Relaxed point defects in La2HfSe5 (Pnma)

Each is one defect in a periodic cell, named by the atoms that it adds and removes. Nearby atoms may have rearranged, and its site needn't be the most stable one. Unless it was free, the lattice is the bulk crystal's, which may come from another functional.

One Se vacancy (Hf8La16Se39, charge +2), relaxed in r2SCAN:
63
Lattice="0 8.5545 -7.7699 0 8.5545 7.7699 12.0505 0 0" pbc="T T T"
La 2.068 8.544 -7.306
Se 5.119 8.852 -6.401
Se 11.153 8.744 -5.318
Se 2.499 6.436 -5.069
Se 2.307 10.757 -4.816
Hf 11.952 6.308 -4.452
La 8.074 8.528 -4.353
Se 5.941 6.422 -4.333
Hf 0.013 10.392 -3.511
La 3.979 4.288 -3.367
La 3.99 8.549 -3.401
Se 6.143 10.659 -3.437
La 4.188 12.834 -3.416
Se 9.755 6.389 -2.832
Se 9.529 10.668 -2.712
Se 0.868 4.562 -2.496
Se 0.859 8.161 -2.489
Se 6.893 4.57 -1.368
Se 6.904 8.242 -1.364
Se 6.855 13.126 -1.396
Se 3.518 2.134 -1.197
Se 3.537 10.741 -1.221
Se 3.648 14.911 -1.081
Se 3.711 6.42 -1.019
Se 0.165 11.003 -0.799
Hf 6.127 2.125 -0.555
Hf 6.117 10.669 -0.554
La 9.991 4.284 -0.475
La 9.993 8.582 -0.511
Se 0.06 2.129 -0.426
La 9.87 12.832 -0.419
Se 11.99 6.448 0.427
La 2.075 8.591 0.444
Se 12.018 14.895 0.369
La 2.052 4.267 0.536
Hf 5.937 6.409 0.567
La 2.149 12.795 0.623
Hf 5.894 14.972 0.562
Se 8.354 2.138 1.068
Se 8.312 10.683 1.068
Se 8.562 6.433 1.206
Se 8.496 14.973 1.214
Se 5.171 3.973 1.387
Se 5.112 8.841 1.372
Se 5.186 12.526 1.408
Se 11.193 9.009 2.362
Se 11.194 12.486 2.481
Se 11.369 4.068 2.717
Se 2.423 6.344 2.812
Se 2.315 10.677 2.849
Hf 11.875 6.66 3.203
La 8.153 4.27 3.391
Se 6.002 6.438 3.41
La 8.079 8.575 3.422
La 8.046 12.829 3.439
La 3.968 8.54 4.36
Hf 0.099 10.714 4.448
Se 6.083 10.681 4.355
Se 9.815 6.413 4.929
Se 9.557 10.693 5.088
Se 0.802 8.244 5.226
Se 6.884 8.238 6.398
La 9.979 8.541 7.263

One La vacancy (Hf8La15Se40, charge -3), relaxed in r2SCAN:
63
Lattice="0 8.5545 -7.7699 0 8.5545 7.7699 12.0505 0 0" pbc="T T T"
Se 5.358 8.869 -6.362
Se 11.04 8.856 -5.208
Se 2.506 6.324 -5.117
Se 2.268 10.759 -4.938
Hf 11.978 6.43 -4.518
La 8.036 8.57 -4.386
Se 5.917 6.397 -4.33
La 3.85 8.56 -3.62
La 3.923 4.243 -3.423
Se 6.063 10.696 -3.418
La 3.927 12.844 -3.434
Hf 0.103 10.718 -3.342
Se 9.773 6.415 -2.82
Se 0.905 8.274 -2.565
Se 9.545 10.708 -2.636
Se 0.862 4.578 -2.526
Se 0.845 13.158 -2.497
Se 6.93 4.577 -1.371
Se 6.956 8.258 -1.356
Se 6.977 13.115 -1.36
Se 3.561 2.14 -1.19
Se 3.545 10.679 -1.245
Se 3.746 6.42 -1.094
Se 3.789 14.924 -1.124
Hf 6.137 2.126 -0.586
Hf 6.137 10.697 -0.583
Se 0.071 2.166 -0.473
La 10.02 4.274 -0.473
La 9.976 8.555 -0.454
Se 0.095 10.685 -0.463
La 10.02 12.848 -0.409
La 2.079 4.184 0.437
Se 12.014 6.434 0.445
La 2.122 8.555 0.41
La 2.115 12.928 0.396
Hf 5.925 14.988 0.549
Se 11.998 14.951 0.476
Hf 5.933 6.417 0.562
Se 8.354 2.181 1.059
Se 8.309 10.684 1.087
Se 8.524 6.412 1.239
Se 8.518 14.953 1.236
Se 5.179 3.984 1.371
Se 5.141 8.847 1.366
Se 5.175 12.522 1.357
Se 11.149 4.01 2.523
Se 11.079 8.869 2.491
Se 2.485 6.426 2.648
Se 11.111 12.525 2.551
Se 2.26 10.672 2.8
Hf 11.932 6.484 3.302
La 8.09 4.271 3.443
Se 5.942 6.427 3.431
La 8.08 12.836 3.447
La 8.075 8.549 3.462
Se 6.077 10.665 4.328
La 3.869 8.542 4.443
Hf 0.066 10.689 4.467
Se 9.755 6.417 4.951
Se 9.526 10.675 5.127
Se 0.813 8.245 5.224
Se 6.964 8.252 6.404
La 10.159 8.55 7.365

One La vacancy (Hf8La15Se40, charge -2, atomic moments summing to 0.7 μB), relaxed in r2SCAN:
63
Lattice="0 8.5545 -7.7699 0 8.5545 7.7699 12.0505 0 0" pbc="T T T"
Se 5.362 8.867 -6.367
Se 11.052 8.858 -5.219
Se 2.49 6.305 -5.086
Se 2.278 10.763 -4.931
Hf 11.961 6.445 -4.511
La 8.029 8.571 -4.393
Se 5.916 6.401 -4.341
La 3.852 8.561 -3.615
La 3.947 4.242 -3.409
Se 6.06 10.689 -3.415
La 3.941 12.844 -3.421
Hf 0.111 10.717 -3.345
Se 9.762 6.414 -2.83
Se 9.546 10.704 -2.655
Se 0.891 8.275 -2.557
Se 0.858 4.568 -2.515
Se 0.833 13.154 -2.5
Se 6.925 4.581 -1.373
Se 6.957 8.254 -1.357
Se 6.963 13.113 -1.364
Se 3.553 2.145 -1.19
Se 3.538 10.675 -1.241
Se 3.739 6.422 -1.083
Se 3.774 14.925 -1.108
Hf 6.127 2.131 -0.581
Hf 6.13 10.687 -0.576
La 10.01 4.277 -0.479
La 9.977 8.555 -0.464
Se 0.063 2.167 -0.426
Se 0.086 10.691 -0.437
La 10.007 12.848 -0.435
Se 12.02 6.425 0.425
La 2.122 8.556 0.428
La 2.12 12.913 0.412
Se 12.002 14.953 0.427
La 2.092 4.187 0.457
Hf 5.929 14.983 0.539
Hf 5.939 6.422 0.554
Se 8.354 2.178 1.044
Se 8.319 10.69 1.079
Se 8.534 6.414 1.237
Se 8.53 14.956 1.232
Se 5.19 3.986 1.374
Se 5.151 8.851 1.37
Se 5.182 12.518 1.36
Se 11.152 4.001 2.521
Se 11.112 8.864 2.491
Se 11.134 12.548 2.539
Se 2.477 6.437 2.678
Se 2.278 10.664 2.821
Hf 11.917 6.464 3.301
La 8.073 4.267 3.431
Se 5.943 6.428 3.424
La 8.07 8.551 3.447
La 8.066 12.84 3.434
Se 6.087 10.668 4.334
La 3.901 8.54 4.46
Hf 0.083 10.694 4.465
Se 9.736 6.416 4.943
Se 9.54 10.686 5.095
Se 0.801 8.252 5.227
Se 6.952 8.256 6.4
La 10.135 8.553 7.35

One Hf vacancy (Hf7La16Se40, charge -4), relaxed in r2SCAN:
63
Lattice="0 8.5545 -7.7699 0 8.5545 7.7699 12.0505 0 0" pbc="T T T"
La 2.128 8.58 -7.377
Se 5.17 8.828 -6.439
Se 2.487 6.377 -5.199
Se 10.919 8.786 -5.229
Se 2.294 10.693 -5.186
Hf 11.951 6.545 -4.388
Se 5.931 6.405 -4.338
La 8.1 8.559 -4.263
La 3.789 8.595 -3.562
La 3.793 12.792 -3.559
La 3.926 4.264 -3.525
Se 5.997 10.691 -3.511
Se 9.787 6.398 -2.714
Se 0.959 8.178 -2.55
Se 0.96 13.204 -2.552
Se 0.987 4.521 -2.519
Se 9.274 10.692 -2.446
Se 6.964 4.571 -1.354
Se 6.952 8.206 -1.357
Se 6.948 13.178 -1.359
Se 3.579 2.137 -1.29
Se 3.583 10.692 -1.294
Se 3.808 6.382 -1.133
Se 3.806 15.003 -1.132
Hf 6.249 10.692 -0.688
Hf 6.155 2.138 -0.589
Se 0.05 2.137 -0.411
La 10.043 8.617 -0.444
La 10.044 12.767 -0.446
La 9.961 4.306 -0.329
Se 0.075 10.691 -0.204
La 2.075 8.545 0.288
La 2.073 12.836 0.289
La 2.13 4.249 0.394
Se 12.016 6.398 0.459
Se 12.016 14.986 0.458
Hf 5.937 6.448 0.561
Hf 5.935 14.937 0.561
Se 8.271 2.137 1.109
Se 8.301 10.694 1.154
Se 5.172 4.002 1.332
Se 8.5 6.489 1.259
Se 5.124 8.88 1.296
Se 5.124 12.506 1.298
Se 8.499 14.895 1.258
Se 10.919 4.043 2.541
Se 2.488 6.452 2.572
Se 11.099 8.777 2.626
Se 11.098 12.607 2.625
Se 2.263 10.691 2.776
Hf 11.951 6.284 3.383
Se 5.933 6.428 3.431
La 8.099 4.271 3.507
La 8.148 8.545 3.493
La 8.142 12.841 3.492
La 3.927 8.566 4.243
Se 6.112 10.692 4.319
Hf 0.09 10.693 4.488
Se 9.786 6.432 5.057
Se 0.988 8.309 5.249
Se 9.558 10.693 5.197
Se 6.964 8.26 6.416
La 9.96 8.524 7.441

One Hf vacancy (Hf7La16Se40, charge -3, atomic moments summing to 0.7 μB), loosely relaxed in r2SCAN:
63
Lattice="0 8.5545 -7.7699 0 8.5545 7.7699 12.0505 0 0" pbc="T T T"
La 2.128 8.584 -7.374
Se 5.171 8.834 -6.433
Se 2.487 6.391 -5.181
Se 10.939 8.777 -5.224
Se 2.31 10.693 -5.173
Hf 11.952 6.536 -4.389
Se 5.934 6.409 -4.341
La 8.1 8.557 -4.272
La 3.804 8.599 -3.553
La 3.805 12.787 -3.551
La 3.936 4.269 -3.524
Se 6.012 10.692 -3.482
Se 9.776 6.375 -2.738
Se 0.978 4.531 -2.522
Se 0.954 8.203 -2.529
Se 9.324 10.692 -2.478
Se 0.954 13.18 -2.529
Se 6.96 4.566 -1.352
Se 6.947 8.214 -1.357
Se 6.946 13.17 -1.358
Se 3.57 2.139 -1.295
Se 3.558 10.692 -1.292
Se 3.807 6.383 -1.135
Se 3.806 15.001 -1.131
Hf 6.222 10.692 -0.669
Hf 6.145 2.138 -0.585
La 10.003 8.584 -0.462
La 10.003 12.799 -0.463
Se 0.051 2.138 -0.405
La 9.963 4.301 -0.333
Se 0.042 10.691 -0.173
La 2.094 8.519 0.306
La 2.092 12.863 0.307
La 2.13 4.246 0.399
Se 12.014 6.402 0.446
Se 12.014 14.982 0.444
Hf 5.939 6.44 0.56
Hf 5.94 14.945 0.56
Se 8.275 2.138 1.104
Se 8.306 10.693 1.138
Se 5.173 3.995 1.338
Se 8.502 6.484 1.257
Se 5.123 8.872 1.3
Se 5.123 12.513 1.299
Se 8.502 14.9 1.257
Se 10.939 4.052 2.546
Se 2.488 6.44 2.591
Se 11.128 8.799 2.602
Se 11.128 12.586 2.602
Se 2.259 10.691 2.781
Hf 11.952 6.294 3.382
Se 5.935 6.422 3.428
La 8.1 4.272 3.498
La 8.125 8.548 3.484
La 8.123 12.837 3.485
La 3.937 8.561 4.251
Se 6.108 10.692 4.32
Hf 0.1 10.693 4.499
Se 9.774 6.454 5.032
Se 0.978 8.3 5.247
Se 9.562 10.693 5.173
Se 6.96 8.263 6.417
La 9.962 8.53 7.436

One interstitial Se atom (Hf8La16Se41, charge -2), relaxed in r2SCAN:
65
Lattice="0 8.5545 -7.7699 0 8.5545 7.7699 12.0505 0 0" pbc="T T T"
La 2.096 8.573 -7.328
Se 5.067 8.899 -6.426
Se 11.258 8.807 -5.241
Se 2.527 6.436 -5.099
Se 2.251 10.642 -4.946
Hf 11.98 6.388 -4.426
Se 5.978 6.481 -4.441
La 8.183 8.511 -4.322
La 3.922 12.839 -3.559
Se 6.14 10.753 -3.502
La 4.001 4.3 -3.41
La 4.026 8.581 -3.436
Hf 0.15 10.674 -3.296
Se 9.775 6.369 -2.777
Se 0.936 4.576 -2.558
Se 9.619 10.652 -2.618
Se 0.886 8.254 -2.47
Se 0.908 13.128 -2.53
Se 6.591 4.665 -1.665
Se 6.844 8.279 -1.423
Se 3.504 2.1 -1.283
Se 3.565 10.729 -1.263
Se 6.97 13.14 -1.308
Se 3.698 6.508 -1.124
Se 3.745 14.942 -1.091
Hf 6.14 10.695 -0.586
Se 0.007 2.118 -0.482
Hf 6.125 2.23 -0.455
La 10.049 8.603 -0.461
Se 0.146 10.724 -0.426
La 10.036 12.812 -0.368
La 9.787 4.246 -0.301
La 1.801 4.288 0.373
La 2.136 8.565 0.437
Hf 5.946 6.323 0.533
Se 11.924 6.48 0.469
La 2.17 12.829 0.454
Se 0.01 14.911 0.484
Hf 5.943 15.027 0.544
Se 8.486 1.56 1.002
Se 7.281 4.074 1.138
Se 8.33 10.707 1.07
Se 4.486 4.078 1.234
Se 8.576 6.77 1.195
Se 8.554 14.925 1.22
Se 5.182 8.835 1.373
Se 5.181 12.548 1.369
Se 11.185 3.991 2.518
Se 11.143 12.529 2.542
Se 2.464 6.487 2.638
Se 11.172 8.908 2.551
Se 2.309 10.694 2.812
Hf 11.972 6.474 3.302
Se 5.985 6.336 3.408
La 8.058 8.584 3.433
La 8.061 12.823 3.401
La 8.271 4.32 3.717
La 4.024 8.543 4.346
Se 6.11 10.681 4.351
Hf 0.098 10.7 4.459
Se 9.831 6.458 4.986
Se 9.546 10.73 5.123
Se 0.892 8.256 5.258
Se 6.818 8.256 6.373
La 10.109 8.429 7.226

One interstitial La atom (Hf8La17Se40, charge +3), loosely relaxed in r2SCAN:
65
Lattice="0 8.5545 -7.7699 0 8.5545 7.7699 12.0505 0 0" pbc="T T T"
La 2.096 8.774 -7.201
Se 5.063 8.823 -6.481
Se 11.112 8.752 -5.329
Se 2.48 6.404 -5.234
Se 2.262 10.719 -5.016
Se 5.93 6.402 -4.389
Hf 11.978 6.401 -4.376
La 8.063 8.503 -4.312
La 4.051 12.81 -3.572
La 3.944 4.277 -3.523
La 3.952 8.526 -3.517
Hf 12.02 10.476 -3.475
Se 6.079 10.633 -3.49
Se 9.756 6.401 -2.835
Se 1.026 12.799 -2.776
Se 9.484 10.644 -2.666
Se 0.966 4.58 -2.625
Se 0.968 8.223 -2.624
Hf 0.8 14.96 -1.747
Se 6.912 4.589 -1.384
Se 6.916 8.222 -1.382
Se 6.784 13.143 -1.436
Se 3.499 2.12 -1.328
Se 3.504 10.68 -1.324
Se 3.802 6.404 -1.17
Se 3.395 14.959 -1.182
Se 0.001 2.139 -0.565
Hf 6.061 2.158 -0.628
Se 0.007 10.659 -0.56
Hf 6.068 10.655 -0.628
La 9.897 4.246 -0.449
La 9.901 8.553 -0.447
La 9.766 12.713 -0.42
Se 12.018 6.398 0.007
La 2.129 4.299 0.309
La 2.126 8.502 0.313
Hf 5.949 6.402 0.536
Hf 5.907 14.959 0.546
Se 11.9 14.96 0.498
La 2.1 12.586 0.562
Se 8.17 2.094 1.073
Se 8.174 10.715 1.07
Se 8.451 14.958 1.195
Se 5.122 3.958 1.293
Se 8.609 6.398 1.302
Se 5.139 8.849 1.302
Se 5.066 12.538 1.289
Se 10.95 3.68 2.395
Se 10.944 9.124 2.394
Se 11.113 12.608 2.439
Se 2.61 6.399 2.473
Se 2.26 10.64 2.743
La 11.723 6.403 2.86
La 8.074 4.189 3.414
Se 6.027 6.399 3.38
La 8.066 8.62 3.401
La 8.061 12.856 3.453
La 4.05 8.55 4.198
Se 6.076 10.733 4.282
Hf 12.018 10.882 4.296
Se 1.029 8.559 4.974
Se 9.482 10.715 5.098
Se 9.945 6.402 5.255
Se 6.777 8.221 6.333
La 9.755 8.647 7.348

One interstitial La atom (Hf8La17Se40, charge +2, atomic moments summing to 0.7 μB), loosely relaxed in r2SCAN:
65
Lattice="0 8.5545 -7.7699 0 8.5545 7.7699 12.0505 0 0" pbc="T T T"
La 2.104 8.709 -7.269
Se 5.066 8.834 -6.483
Se 11.075 8.761 -5.312
Se 2.477 6.402 -5.25
Se 2.249 10.694 -5.06
Se 5.903 6.402 -4.385
Hf 11.966 6.403 -4.423
La 8.054 8.5 -4.31
La 4.05 12.813 -3.573
La 3.927 4.272 -3.542
La 3.929 8.533 -3.542
Hf 12.02 10.485 -3.46
Se 6.08 10.628 -3.489
Se 9.759 6.402 -2.839
Se 1.097 12.75 -2.75
Se 9.482 10.644 -2.655
Se 0.962 4.585 -2.636
Se 0.964 8.219 -2.637
Hf 0.771 14.957 -1.781
Se 6.925 4.589 -1.376
Se 6.924 8.215 -1.377
Se 6.793 13.136 -1.437
Se 3.515 2.139 -1.328
Se 3.516 10.666 -1.328
Se 3.801 6.402 -1.177
Se 3.477 14.958 -1.237
Se 0 2.145 -0.55
Hf 6.073 2.156 -0.63
Hf 6.073 10.65 -0.63
Se -0.001 10.658 -0.55
La 9.907 4.253 -0.438
La 9.906 8.552 -0.439
La 9.77 12.743 -0.393
Se 12.03 6.403 0.034
La 2.127 4.295 0.31
La 2.128 8.508 0.308
Hf 5.943 6.401 0.538
La 2.101 12.652 0.5
Hf 5.857 14.957 0.53
Se 11.813 14.957 0.499
Se 8.174 2.099 1.076
Se 8.175 10.706 1.076
Se 8.396 14.957 1.209
Se 5.135 3.954 1.299
Se 8.602 6.404 1.298
Se 5.136 8.849 1.298
Se 5.063 12.525 1.285
Se 10.945 3.69 2.408
Se 10.943 9.116 2.41
Se 2.613 6.403 2.478
Se 11.076 12.599 2.458
Se 2.246 10.665 2.708
La 11.734 6.403 2.921
La 8.088 4.192 3.415
Se 6.039 6.403 3.379
La 8.085 8.617 3.416
La 8.055 12.861 3.461
La 4.05 8.548 4.195
Se 6.079 10.734 4.281
Hf 12.019 10.873 4.31
Se 1.097 8.608 5.019
Se 9.481 10.716 5.116
Se 9.958 6.402 5.281
Se 6.791 8.224 6.332
La 9.769 8.615 7.376

One interstitial Hf atom (Hf9La16Se40, charge +4), loosely relaxed in r2SCAN:
65
Lattice="0 8.5545 -7.7699 0 8.5545 7.7699 12.0505 0 0" pbc="T T T"
La 2.078 8.699 -7.268
Se 5.089 8.812 -6.482
Se 11.165 8.726 -5.366
Se 2.458 6.405 -5.247
Se 2.271 10.674 -5.015
Se 5.942 6.405 -4.382
Hf 11.986 6.406 -4.372
La 8.067 8.503 -4.355
La 3.953 4.306 -3.479
La 3.951 8.505 -3.478
La 4.059 12.742 -3.504
Hf 0.02 10.407 -3.436
Se 6.086 10.596 -3.444
Se 9.737 6.405 -2.86
Se 9.514 10.665 -2.741
Se 0.987 4.631 -2.572
Se 0.984 8.181 -2.573
Se 1.194 12.543 -2.493
Se 6.885 4.611 -1.359
Se 6.885 8.197 -1.358
Se 6.841 13.14 -1.449
Se 3.473 14.961 -1.265
Se 3.543 2.245 -1.235
Se 3.545 10.566 -1.234
Se 3.703 6.405 -0.979
Hf 6.091 2.146 -0.595
Hf 6.092 10.663 -0.593
Se 11.992 2.233 -0.479
La 9.823 4.246 -0.502
La 9.821 8.562 -0.502
Se 11.988 10.582 -0.485
La 9.842 12.745 -0.486
Se 11.936 6.404 -0.016
Se 11.993 14.957 0.136
La 2.015 4.253 0.461
Hf 5.897 6.404 0.543
La 2.008 8.559 0.46
La 2.082 12.664 0.502
Hf 5.943 14.961 0.527
Se 8.241 2.084 1.067
Se 8.24 10.724 1.068
Se 8.495 14.959 1.158
Se 8.648 6.404 1.339
Se 5.091 12.556 1.286
Se 5.179 3.96 1.392
Se 5.177 8.847 1.39
Se 11.054 3.851 2.438
Se 11.055 8.96 2.435
Se 11.164 12.638 2.404
Hf 11.291 6.406 2.463
Se 2.27 10.692 2.757
Se 1.918 6.407 2.866
La 8 4.178 3.369
Se 5.916 6.406 3.378
La 7.997 8.632 3.37
La 8.067 12.859 3.418
La 4.054 8.627 4.266
Se 6.084 10.768 4.326
Hf 0.021 10.963 4.332
Se 10.185 6.404 4.942
Se 9.515 10.698 5.031
Se 1.188 8.825 5.277
Hf 0.921 6.407 5.528
Se 6.847 8.226 6.322
La 9.849 8.619 7.283

One interstitial Hf atom (Hf9La16Se40, charge +3, atomic moments summing to 0.7 μB), loosely relaxed in r2SCAN:
65
Lattice="0 8.5545 -7.7699 0 8.5545 7.7699 12.0505 0 0" pbc="T T T"
La 2.076 8.674 -7.3
Se 5.085 8.816 -6.486
Se 11.151 8.732 -5.363
Se 2.46 6.408 -5.238
Se 2.258 10.663 -5.028
Se 5.929 6.406 -4.383
Hf 11.98 6.406 -4.396
La 8.063 8.505 -4.351
La 3.937 4.297 -3.495
La 3.939 8.516 -3.494
La 4.045 12.757 -3.503
Hf 0.015 10.405 -3.429
Se 6.084 10.599 -3.449
Se 9.743 6.405 -2.862
Se 9.514 10.656 -2.72
Se 0.968 4.638 -2.573
Se 0.969 8.174 -2.573
Se 1.18 12.545 -2.516
Se 6.912 4.606 -1.356
Se 6.913 8.205 -1.356
Se 6.839 13.134 -1.45
Se 3.464 14.96 -1.268
Se 3.545 2.24 -1.243
Se 3.545 10.57 -1.241
Se 3.728 6.407 -1.011
Hf 6.093 2.149 -0.601
Hf 6.094 10.661 -0.6
Se 12.005 2.231 -0.474
La 9.859 4.261 -0.475
La 9.86 8.548 -0.474
Se 12.005 10.58 -0.475
La 9.849 12.753 -0.47
Se 11.975 6.404 0.057
Se 11.986 14.96 0.131
La 2.037 4.266 0.455
Hf 5.924 6.405 0.545
La 2.034 8.544 0.455
La 2.078 12.692 0.473
Hf 5.904 14.96 0.51
Se 8.236 2.088 1.068
Se 8.237 10.723 1.068
Se 8.466 14.959 1.16
Se 8.652 6.404 1.344
Se 5.087 12.549 1.286
Se 5.177 3.967 1.381
Se 5.178 8.844 1.382
Se 11.032 3.852 2.445
Se 11.032 8.957 2.444
Se 11.152 12.634 2.407
Hf 11.405 6.405 2.612
Se 2.259 10.7 2.743
Se 2.068 6.405 2.817
La 8.015 4.184 3.378
Se 5.931 6.405 3.381
La 8.016 8.626 3.378
La 8.062 12.86 3.42
La 4.045 8.607 4.267
Se 6.083 10.765 4.32
Hf 0.016 10.961 4.34
Se 10.064 6.406 4.999
Se 9.514 10.708 5.049
Se 1.179 8.819 5.252
Hf 0.767 6.405 5.395
Se 6.841 8.231 6.32
La 9.849 8.612 7.301

Se in place of one La atom (Hf8La15Se41, charge +1), loosely relaxed in r2SCAN:
64
Lattice="0 8.5545 -7.7699 0 8.5545 7.7699 12.0505 0 0" pbc="T T T"
Se 5.379 8.892 -6.334
Se 11.072 8.893 -5.216
Se 2.516 6.295 -4.997
Se 2.293 10.752 -4.887
Hf 12.01 6.575 -4.368
La 8.021 8.598 -4.385
Se 5.974 6.421 -4.332
La 3.893 8.567 -3.547
Se 6.057 10.711 -3.387
La 3.929 12.828 -3.384
La 4.044 4.288 -3.335
Hf 0.105 10.682 -3.34
Se 9.752 6.423 -2.83
Se 9.523 10.734 -2.679
Se 0.879 8.284 -2.467
Se 0.769 13.143 -2.463
Se 0.807 4.644 -2.352
Se 6.9 4.596 -1.385
Se 6.925 8.276 -1.363
Se 6.83 13.179 -1.376
Se 3.579 2.082 -1.189
Se 3.524 10.68 -1.178
Se 3.727 6.434 -1.037
Se 3.675 15.031 -1.042
Hf 6.152 2.142 -0.56
La 9.953 8.528 -0.571
Hf 6.125 10.712 -0.55
La 9.975 12.819 -0.555
Se 0.226 2.003 -0.515
La 9.994 4.314 -0.489
Se 0.044 10.679 -0.405
La 2.165 4.2 0.514
Se 11.985 6.407 0.481
La 2.077 8.546 0.505
Se 0.042 15.053 0.522
Hf 5.935 6.444 0.554
La 2.136 12.802 0.57
Hf 5.972 15.026 0.602
Se 8.381 2.185 1.015
Se 8.397 10.69 1.06
Se 8.549 6.439 1.214
Se 8.582 14.962 1.195
Se 5.21 3.99 1.396
Se 5.182 8.878 1.395
Se 5.204 12.558 1.397
Se 11.166 3.853 2.422
Se 11.262 12.719 2.425
Se 2.484 6.404 2.728
Se 11.462 8.808 2.687
Se 2.35 10.731 2.889
Hf 11.92 6.181 3.266
La 8.009 4.268 3.388
Se 5.948 6.437 3.426
La 8.084 8.562 3.405
La 8.088 12.862 3.392
Se 6.16 10.697 4.332
La 4.048 8.592 4.359
Hf 0.145 10.9 4.466
Se 9.72 6.384 4.885
Se 0.573 8.311 5.018
Se 9.611 10.752 5.038
Se 6.935 8.26 6.377
La 9.929 8.59 7.3
Se 1.616 8.215 7.44

Se in place of one La atom (Hf8La15Se41, charge +3), loosely relaxed in r2SCAN:
64
Lattice="0 8.5545 -7.7699 0 8.5545 7.7699 12.0505 0 0" pbc="T T T"
Se 5.339 9.051 -6.247
Se 11.072 8.895 -5.223
Se 2.556 6.275 -4.998
Se 2.305 10.741 -4.853
Se 5.931 6.384 -4.361
Hf 12.037 6.582 -4.373
La 8.062 8.588 -4.39
La 3.891 8.574 -3.509
Hf 0.105 10.664 -3.352
Se 6.127 10.759 -3.361
La 3.894 12.816 -3.344
La 3.962 4.331 -3.16
Se 9.762 6.412 -2.873
Se 9.514 10.764 -2.688
Se 0.881 8.276 -2.457
Se 0.803 4.659 -2.358
Se 0.746 13.135 -2.438
Se 6.931 8.121 -1.46
Se 6.883 4.602 -1.406
Se 3.559 2.073 -1.147
Se 3.555 10.648 -1.1
Se 6.36 13.101 -1.124
Se 3.707 6.439 -0.978
Se 3.624 15.082 -0.961
La 10.01 8.506 -0.618
Hf 6.162 10.416 -0.583
La 10.078 12.816 -0.577
Se 0.197 2.028 -0.53
Hf 6.127 2.21 -0.543
La 10.038 4.308 -0.531
Se 0.067 10.657 -0.405
Hf 5.951 6.361 0.542
Se 11.989 6.413 0.499
Se 0.045 15.071 0.53
La 2.106 4.187 0.564
La 2.072 8.536 0.556
La 2.056 12.792 0.595
Hf 5.94 15.31 0.637
Se 8.396 2.176 0.971
Se 8.419 10.66 0.971
Se 5.529 12.682 1.129
Se 8.545 14.987 1.107
Se 8.563 6.453 1.177
Se 5.22 3.981 1.424
Se 5.255 8.795 1.408
Se 11.206 3.854 2.407
Se 11.282 12.717 2.403
Se 11.463 8.811 2.697
Se 2.485 6.399 2.767
Se 2.415 10.762 2.899
La 8.106 4.225 3.219
Hf 11.913 6.194 3.291
La 8.121 12.872 3.343
La 8.065 8.573 3.36
Se 6.005 6.365 3.566
Se 6.094 10.769 4.204
La 4.051 8.58 4.402
Hf 0.147 10.907 4.452
Se 9.654 6.345 4.885
Se 0.56 8.319 5.028
Se 9.598 10.756 4.999
Se 6.861 8.335 6.365
La 9.954 8.603 7.252
Se 1.626 8.206 7.45

Se in place of one La atom (Hf8La15Se41, charge -1), loosely relaxed in r2SCAN:
64
Lattice="0 8.5545 -7.7699 0 8.5545 7.7699 12.0505 0 0" pbc="T T T"
Se 4.833 8.802 -6.636
Se 11.073 8.881 -5.198
Se 2.492 6.362 -5.15
Se 2.197 10.772 -4.959
Hf 11.987 6.457 -4.489
Se 5.976 6.563 -4.356
La 8.193 8.571 -4.225
La 3.761 8.593 -3.613
La 3.989 4.374 -3.482
Se 6.042 10.629 -3.474
La 3.888 12.778 -3.527
Hf 0.073 10.72 -3.319
Se 9.807 6.402 -2.778
Se 9.527 10.743 -2.581
Se 0.906 4.656 -2.511
Se 0.879 8.288 -2.53
Se 0.838 13.156 -2.485
Se 6.934 4.612 -1.374
Se 6.877 13.122 -1.359
Se 3.567 2.431 -1.325
Se 7.012 8.258 -1.312
Se 3.528 10.711 -1.221
Se 3.766 6.49 -1.097
Se 3.828 14.662 -1.04
Hf 6.116 2.167 -0.613
Hf 6.121 10.66 -0.569
Se 0.079 2.192 -0.444
La 9.968 4.258 -0.422
La 9.981 8.546 -0.384
Se 0.052 10.676 -0.436
La 9.975 12.855 -0.393
La 2.08 4.269 0.423
Se 11.984 6.412 0.478
La 2.103 8.564 0.45
La 1.961 12.812 0.538
Se 11.945 14.948 0.482
Hf 5.935 6.439 0.57
Hf 5.991 14.972 0.633
Se 8.242 2.106 1.095
Se 8.326 10.693 1.121
Se 8.525 6.413 1.281
Se 8.537 15.003 1.263
Se 5.171 3.985 1.358
Se 5.147 8.875 1.363
Se 5.227 12.534 1.413
Se 11.065 3.968 2.543
Se 11.23 8.835 2.631
Se 11.176 12.532 2.571
Se 2.483 6.434 2.67
Se 2.299 10.71 2.828
Hf 11.93 6.344 3.316
Se 5.923 6.435 3.431
La 8.041 4.271 3.464
La 8.113 8.546 3.493
La 8.102 12.852 3.462
Se 6.138 10.706 4.331
La 3.964 8.629 4.387
Hf 0.125 10.798 4.539
Se 9.76 6.421 4.993
Se 9.569 10.691 5.133
Se 0.894 8.259 5.243
Se 6.881 8.253 6.412
Se 2.783 8.243 7.138
La 10.111 8.575 7.396
